Relaxed structures: CaRuCoAs2

Films of CaRuCoAs2 with (100) faces were cut to different thicknesses. Each has the bulk's composition, and bare surfaces. The in-plane lattice was held at the bulk's, and all atoms relaxed.

CaRuCoAs2 (I-4m2), relaxed in PBEsol:
{"group": "I-4m2", "cell": {"a": 3.963, "c": 10.741}, "sites": [["As", "4e", 0, 0, 0.3696], ["Ca", "2a", 0, 0, 0], ["Co", "2c", 0, 0.5, 0.25], ["Ru", "2d", 0, 0.5, 0.75]]}

The (100) surface of CaRuCoAs2 (I-4m2), 4.0 Å film, spin-polarized, relaxed in PBEsol:
10
Lattice="3.963 0 0 0 10.741 0 0 0 14.9815" pbc="T T F"
As 1.981 9.108 5.817
Ru 0 7.933 6.345
As 1.981 1.88 6.359
Co 0 2.725 7.115
Ca 1.981 5.208 7.248
Ca 0 10.578 7.734
Co 1.981 8.095 7.866
Ru 1.981 2.562 8.636
As 0 7.25 8.623
As 0 3.737 9.164

The (100) surface of CaRuCoAs2 (I-4m2), 5.9 Å film, relaxed in PBEsol:
15
Lattice="3.963 0 0 0 10.741 0 0 0 16.963" pbc="T T F"
As 1.981 1.433 6.381
As 1.981 9.388 6.415
Ca 1.981 5.425 6.596
Ru 0 8.15 6.572
Co 0 2.448 6.727
Ru 1.981 2.616 8.481
As 0 3.913 8.481
As 0 6.851 8.481
Co 1.981 8.146 8.481
Ca 0 10.714 8.481
Co 0 2.448 10.236
Ca 1.981 5.425 10.367
Ru 0 8.15 10.391
As 1.981 9.388 10.548
As 1.981 1.433 10.582

The (100) surface of CaRuCoAs2 (I-4m2), 7.9 Å film, relaxed in PBEsol:
20
Lattice="3.963 0 0 0 10.741 0 0 0 18.9445" pbc="T T F"
As 1.981 9.067 6.226
As 1.981 2.035 6.332
Ru 0 7.827 6.432
Ca 1.981 5.151 6.462
Co 0 2.902 6.922
Ca 0 0.039 7.897
Co 1.981 7.886 8.282
As 0 6.66 8.441
Ru 1.981 2.756 8.665
As 0 4.012 8.9
As 1.981 9.383 10.044
Ru 0 8.127 10.28
As 1.981 1.289 10.504
Co 0 2.515 10.662
Ca 1.981 5.41 11.048
Co 1.981 8.273 12.023
Ru 1.981 2.456 12.512
Ca 0 10.522 12.482
As 0 7.405 12.612
As 0 3.696 12.719
